Relaxed structures from a DFT study of CF4 adsorbed on α-cristobalite SiO2(101) with 2.4 OSiMe3 and 2.4 OH per nm²

They can include metastable forms and reference structures, such as a clean host or a free molecule. Learned potentials proposed many of the starting structures, and made any amorphous part.

A slab (C13F4H48O64Si36), relaxed in r2SCAN+rVV10 with the first 40 atoms held:
165
Lattice="12.8567 0 0 -2.0524 12.6918 0 0 0 29" pbc="T T F"
H 7.08 2.814 5
H 3.353 5.987 5
H -0.375 9.16 5
H 8.755 12.333 5
H 1.73 0.184 5.474
H 10.859 3.357 5.474
H 7.132 6.53 5.474
H 3.405 9.703 5.474
O 5.86 1.102 6.332
O 2.133 4.275 6.332
O 11.262 7.448 6.332
O 7.535 10.621 6.332
Si 6.589 2.542 6.355
Si 2.862 5.715 6.355
Si -0.866 8.888 6.355
Si 8.264 12.061 6.355
Si 2.254 0.294 6.843
O 9.267 0.518 6.773
Si 11.383 3.467 6.843
O 5.539 3.691 6.773
Si 7.656 6.64 6.843
O 1.812 6.864 6.773
Si 3.929 9.813 6.843
O 10.941 10.037 6.773
O 0 2.816 6.898
O 9.129 5.989 6.898
O 5.402 9.162 6.898
O 1.675 12.335 6.898
Si 5.232 0.017 7.345
O 2.383 1.84 7.29
Si 1.505 3.19 7.345
O 11.512 5.013 7.29
Si 10.634 6.363 7.345
O 7.785 8.186 7.29
Si 6.907 9.536 7.345
O 4.058 11.358 7.29
O 7.806 2.577 7.414
O 4.078 5.75 7.414
O 0.351 8.923 7.414
O 9.48 12.096 7.414
Si 9.104 1.721 7.835
Si 5.377 4.892 7.845
Si 1.649 8.068 7.838
O 10.41 2.672 7.866
O 6.681 5.845 7.866
O 2.957 9.016 7.865
Si 10.778 11.235 7.853
O -0.774 12.191 7.865
O 5.275 0.638 8.836
O 10.661 7.006 8.829
O 6.941 10.152 8.845
O 1.516 3.795 8.855
O 8.89 1.114 9.309
O 5.187 4.29 9.33
O 1.433 7.477 9.32
O 10.596 10.635 9.341
O 9.684 5.03 10.22
O 5.938 8.188 10.248
O 2.174 11.376 10.229
Si 4.875 0.162 10.325
O 0.542 1.86 10.325
Si 10.289 6.527 10.324
Si 6.547 9.681 10.339
Si 1.164 3.35 10.371
O 11.13 0.574 10.622
O 3.671 6.932 10.615
Si 9.624 1.134 10.743
O 7.416 3.776 10.682
Si 5.897 4.306 10.782
Si 2.171 7.505 10.753
O -0.075 10.094 10.755
Si -1.591 10.646 10.815
O 3.765 1.161 10.94
O 0.066 4.335 11.042
O 9.171 7.496 10.972
O 5.43 10.667 10.969
Si 8.908 4.043 11.246
O 11.608 6.589 11.246
O 6.172 0.208 11.281
Si 12.575 0.858 11.294
O 9.695 2.636 11.342
O 2.484 3.413 11.299
Si 5.13 7.205 11.251
O 7.829 9.73 11.311
Si 1.423 10.4 11.286
O 5.924 5.807 11.395
O 2.233 9.002 11.367
O -1.541 12.15 11.416
O 8.78 0.184 11.726
O 1.346 6.552 11.748
O 5.068 3.333 11.76
O 10.398 9.695 11.785
Si 5.356 12.028 11.846
Si 3.691 2.491 11.857
Si -0.036 5.725 11.87
Si 9.039 8.829 11.89
O 8.926 4.65 12.748
O 5.045 7.821 12.749
O 12.446 1.449 12.802
O 1.455 11.03 12.78
H 12.067 2.327 12.911
H 8.482 5.488 12.905
H 4.653 8.693 12.862
H 1.071 11.902 12.919
O 3.445 2.039 13.379
O -0.282 5.459 13.436
O 8.754 8.396 13.404
H -0.016 8.545 13.354
O 5.158 11.679 13.401
H 7.739 2.102 13.619
H 6.038 1.752 13.935
H 11.181 8.26 13.875
H 3.99 5.049 14.042
C -0.635 8.205 14.189
H 9.916 0.231 14.323
H 6.95 6.006 14.345
F 10.551 11.213 14.324
C 7.045 1.68 14.351
H 1.074 3.82 14.361
H 2.313 6.92 14.403
H 6.353 9.829 14.374
F -0.581 12.509 14.483
H 5.361 4.078 14.579
Si -0.105 6.508 14.728
C 4.326 4.343 14.806
Si 5.454 12.612 14.756
Si 3.278 2.801 14.853
Si 8.094 8.124 14.9
H 8.551 5.641 15.028
H -0.488 8.92 15.002
H 0.904 2.215 15.061
C 1.474 3.142 15.114
C 7.696 6.315 15.084
H 5.651 8.402 15.129
C 6.511 9.073 15.143
C -1.57 11.93 15.149
H 7.093 2.317 15.239
C 7.27 12.575 15.172
C 1.677 6.65 15.25
H 7.63 11.583 15.449
F 12.592 0.163 15.73
H 2.075 5.743 15.698
H 4.317 4.868 15.764
H 10.655 5.76 15.806
H 3.354 11.847 15.785
H 9.528 0.556 16.01
H 1.761 7.454 15.989
H 3.387 0.681 16.136
H 1.301 3.586 16.098
C 11.708 5.796 16.092
H 7.231 6.17 16.064
H 10.291 8.223 16.101
H 6.533 9.579 16.111
F -1.054 11.143 16.088
C 4.398 11.88 16.099
H 4.947 1.507 16.167
C 3.869 1.659 16.195
C 9.304 8.672 16.204
H 9.423 9.757 16.192
H 12.024 4.775 16.314
H 4.709 10.857 16.317
H 11.788 6.381 17.011
H 4.455 12.455 17.026
H 3.62 2.09 17.169
H 8.911 8.397 17.187

A slab (C13F4H48O64Si36), relaxed in r2SCAN+rVV10 with the first 40 atoms held:
165
Lattice="12.8567 0 0 -2.0524 12.6918 0 0 0 29" pbc="T T F"
H 7.08 2.814 5
H 3.353 5.987 5
H -0.375 9.16 5
H 8.755 12.333 5
H 1.73 0.184 5.474
H 10.859 3.357 5.474
H 7.132 6.53 5.474
H 3.405 9.703 5.474
O 5.86 1.102 6.332
O 2.133 4.275 6.332
O 11.262 7.448 6.332
O 7.535 10.621 6.332
Si 6.589 2.542 6.355
Si 2.862 5.715 6.355
Si -0.866 8.888 6.355
Si 8.264 12.061 6.355
Si 2.254 0.294 6.843
O 9.267 0.518 6.773
Si 11.383 3.467 6.843
O 5.539 3.691 6.773
Si 7.656 6.64 6.843
O 1.812 6.864 6.773
Si 3.929 9.813 6.843
O 10.941 10.037 6.773
O 0 2.816 6.898
O 9.129 5.989 6.898
O 5.402 9.162 6.898
O 1.675 12.335 6.898
Si 5.232 0.017 7.345
O 2.383 1.84 7.29
Si 1.505 3.19 7.345
O 11.512 5.013 7.29
Si 10.634 6.363 7.345
O 7.785 8.186 7.29
Si 6.907 9.536 7.345
O 4.058 11.358 7.29
O 7.806 2.577 7.414
O 4.078 5.75 7.414
O 0.351 8.923 7.414
O 9.48 12.096 7.414
Si 9.103 1.718 7.843
Si 5.375 4.891 7.847
Si 1.648 8.072 7.832
O 10.408 2.671 7.867
O 6.682 5.842 7.866
O 2.958 9.015 7.865
Si 10.777 11.235 7.853
O -0.774 12.19 7.865
O 5.294 0.631 8.84
O 10.675 6.986 8.835
O 6.988 10.155 8.835
O 1.493 3.809 8.854
O 8.891 1.107 9.319
O 5.162 4.299 9.333
O 1.409 7.497 9.313
O 10.583 10.644 9.345
O 5.919 8.207 10.211
O 2.09 11.406 10.197
Si 4.83 0.174 10.317
O 0.432 1.909 10.288
O 9.607 5.077 10.273
Si 10.256 6.558 10.332
Si 6.53 9.7 10.311
Si 1.097 3.381 10.366
O 3.643 6.964 10.592
O 11.067 0.564 10.737
O 7.353 3.782 10.715
Si 2.148 7.542 10.741
Si 9.564 1.146 10.786
Si 5.84 4.332 10.8
O -0.123 10.093 10.797
Si -1.626 10.683 10.829
O 5.392 10.718 10.832
O 3.73 1.212 10.878
O 9.153 7.589 10.901
O 0.021 4.38 11.059
Si 5.102 7.246 11.227
O 6.076 0.179 11.343
Si 12.544 0.895 11.31
O 9.64 2.664 11.343
O 2.402 3.414 11.315
Si 8.842 4.064 11.279
O 11.546 6.613 11.297
Si 1.383 10.43 11.282
O 5.88 5.84 11.393
O 2.211 9.041 11.355
O 7.757 9.759 11.354
O -1.542 12.2 11.392
O 1.315 6.594 11.727
O 8.673 0.227 11.764
Si 3.629 2.504 11.844
O 4.985 3.383 11.785
O 10.331 9.784 11.821
Si 5.295 11.993 11.824
Si -0.064 5.773 11.891
Si 9 8.87 11.884
O 4.999 7.898 12.705
O 12.518 1.511 12.811
O 8.835 4.639 12.796
H 4.678 8.8 12.803
O 1.443 11.092 12.765
H 12.221 2.421 12.912
H 8.474 5.517 12.95
H 1.059 11.967 12.883
H 0.068 8.639 13.239
O 3.375 1.984 13.344
O 5.122 11.432 13.321
O 8.733 8.34 13.368
O -0.246 5.561 13.477
H 7.407 1.723 13.865
H 11.328 8.345 13.91
H 5.694 1.351 14.029
H 2.532 6.901 14.08
C -0.464 8.33 14.141
F 9.831 1.857 14.187
H 4.147 4.837 14.323
H 1.071 3.815 14.35
C 6.664 1.255 14.516
F 11.044 3.583 14.636
Si 0.127 6.656 14.694
H 6.253 9.518 14.656
Si 5.039 12.161 14.819
Si 3.19 2.614 14.877
H 5.399 3.719 14.855
H 5.875 7.821 14.918
H -0.268 9.092 14.9
H 0.786 2.215 15.038
C 4.374 4.046 15.042
H 7.666 5.788 15.043
H 9.423 5.934 15.01
C 1.963 6.733 14.995
Si 8.314 8.177 14.963
H 7.515 12.138 14.967
C 1.417 3.104 15.1
C 10.288 2.63 15.155
C 6.533 8.633 15.227
H 2.784 11.245 15.235
H 6.644 1.827 15.446
C 8.51 6.379 15.409
H 2.338 5.826 15.469
H 9.486 10.274 15.574
H 2.173 7.568 15.671
C 6.693 12.06 15.681
F 9.273 3.172 15.811
H 4.049 10.16 15.816
C 3.744 11.208 15.752
H 2.948 0.374 15.878
F 11.013 1.906 15.998
H 4.334 4.487 16.041
H 10.444 8.87 16.046
C 9.429 9.263 15.986
C 3.534 1.267 16.113
H 1.268 3.552 16.086
H 4.58 0.976 16.169
H 11.075 6.141 16.227
H 6.818 11.135 16.241
C -0.695 6.102 16.269
H 6.354 8.837 16.287
H 8.846 0.197 16.387
H -0.405 5.082 16.525
H 8.53 6.258 16.496
H 3.605 11.577 16.771
H 9.041 9.343 17.005
H 3.225 1.604 17.106
H -0.37 6.754 17.085

A slab (C13F4H48O64Si36), relaxed in r2SCAN+rVV10 with the first 40 atoms held:
165
Lattice="12.8567 0 0 -2.0524 12.6918 0 0 0 29" pbc="T T F"
H 7.08 2.814 5
H 3.353 5.987 5
H -0.375 9.16 5
H 8.755 12.333 5
H 1.73 0.184 5.474
H 10.859 3.357 5.474
H 7.132 6.53 5.474
H 3.405 9.703 5.474
O 5.86 1.102 6.332
O 2.133 4.275 6.332
O 11.262 7.448 6.332
O 7.535 10.621 6.332
Si 6.589 2.542 6.355
Si 2.862 5.715 6.355
Si -0.866 8.888 6.355
Si 8.264 12.061 6.355
Si 2.254 0.294 6.843
O 9.267 0.518 6.773
Si 11.383 3.467 6.843
O 5.539 3.691 6.773
Si 7.656 6.64 6.843
O 1.812 6.864 6.773
Si 3.929 9.813 6.843
O 10.941 10.037 6.773
O 0 2.816 6.898
O 9.129 5.989 6.898
O 5.402 9.162 6.898
O 1.675 12.335 6.898
Si 5.232 0.017 7.345
O 2.383 1.84 7.29
Si 1.505 3.19 7.345
O 11.512 5.013 7.29
Si 10.634 6.363 7.345
O 7.785 8.186 7.29
Si 6.907 9.536 7.345
O 4.058 11.358 7.29
O 7.806 2.577 7.414
O 4.078 5.75 7.414
O 0.351 8.923 7.414
O 9.48 12.096 7.414
Si 9.103 1.718 7.843
Si 5.375 4.891 7.847
Si 1.648 8.072 7.832
O 10.408 2.671 7.867
O 6.682 5.842 7.866
O 2.958 9.015 7.865
Si 10.777 11.235 7.853
O -0.774 12.19 7.865
O 5.293 0.631 8.841
O 10.674 6.987 8.835
O 6.987 10.155 8.835
O 1.493 3.809 8.853
O 8.892 1.107 9.319
O 5.161 4.298 9.333
O 1.409 7.496 9.313
O 10.583 10.643 9.345
O 5.922 8.205 10.213
O 2.095 11.403 10.197
Si 4.832 0.172 10.318
O 0.437 1.907 10.287
O 9.611 5.075 10.272
Si 10.258 6.557 10.332
Si 6.532 9.698 10.312
Si 1.1 3.379 10.365
O 3.645 6.964 10.59
O 11.069 0.564 10.734
O 7.355 3.782 10.711
Si 2.15 7.54 10.741
Si 9.566 1.145 10.785
Si 5.842 4.329 10.799
O -0.121 10.093 10.794
Si -1.624 10.682 10.828
O 5.394 10.714 10.837
O 3.732 1.207 10.881
O 9.155 7.585 10.906
O 0.023 4.377 11.06
Si 5.103 7.244 11.227
O 6.08 0.179 11.341
Si 12.546 0.893 11.309
O 9.641 2.662 11.343
O 2.407 3.413 11.313
Si 8.844 4.062 11.277
O 11.551 6.613 11.293
Si 1.385 10.427 11.281
O 5.88 5.838 11.394
O 2.212 9.039 11.356
O 7.761 9.758 11.352
O -1.541 12.198 11.393
O 1.319 6.59 11.727
O 8.677 0.224 11.764
Si 3.631 2.502 11.844
O 4.99 3.379 11.783
O 10.335 9.781 11.82
Si 5.298 11.992 11.826
Si -0.062 5.771 11.89
Si 9.002 8.868 11.885
O 4.999 7.894 12.706
O 12.519 1.51 12.809
O 8.834 4.638 12.793
H 4.677 8.796 12.804
O 1.442 11.09 12.764
H 12.219 2.419 12.91
H 8.469 5.514 12.947
H 1.056 11.965 12.881
H 0.063 8.636 13.235
O 3.376 1.987 13.346
O 5.123 11.437 13.324
O 8.734 8.343 13.371
O -0.248 5.56 13.476
H 7.407 1.729 13.857
H 11.321 8.346 13.905
H 5.693 1.361 14.023
H 2.523 6.909 14.092
C -0.471 8.329 14.137
F 9.831 1.849 14.184
H 1.067 3.816 14.347
H 4.14 4.849 14.307
C 6.664 1.264 14.51
F 11.04 3.58 14.63
Si 0.117 6.656 14.694
H 6.26 9.537 14.653
H 5.396 3.736 14.838
Si 5.035 12.171 14.82
Si 3.192 2.625 14.875
H 5.865 7.844 14.917
H -0.275 9.092 14.895
H 0.789 2.217 15.04
C 4.372 4.062 15.028
H 7.632 5.793 15.026
H 9.391 5.92 15.009
C 1.951 6.735 15.005
Si 8.307 8.175 14.963
H 7.511 12.135 14.981
C 1.417 3.109 15.099
C 10.285 2.626 15.151
C 6.53 8.65 15.225
H 2.776 11.26 15.23
H 6.645 1.84 15.438
C 8.48 6.373 15.401
H 2.326 5.827 15.475
H 9.496 10.257 15.592
H 2.156 7.567 15.685
C 6.684 12.07 15.691
F 9.268 3.168 15.804
H 4.038 10.173 15.815
C 3.736 11.222 15.75
H 2.958 0.393 15.895
F 11.012 1.906 15.996
H 4.336 4.507 16.025
C 9.43 9.243 15.996
C 3.544 1.289 16.12
H 1.267 3.56 16.083
H 10.442 8.841 16.053
H 4.591 1.001 16.175
H 11.054 6.13 16.208
C -0.716 6.101 16.262
H 6.353 8.857 16.284
H 6.802 11.149 16.261
H 8.838 0.213 16.39
H -0.42 5.084 16.526
H 8.489 6.248 16.488
H 3.594 11.591 16.768
H 9.042 9.317 17.015
H 3.237 1.634 17.111
H -0.406 6.759 17.08
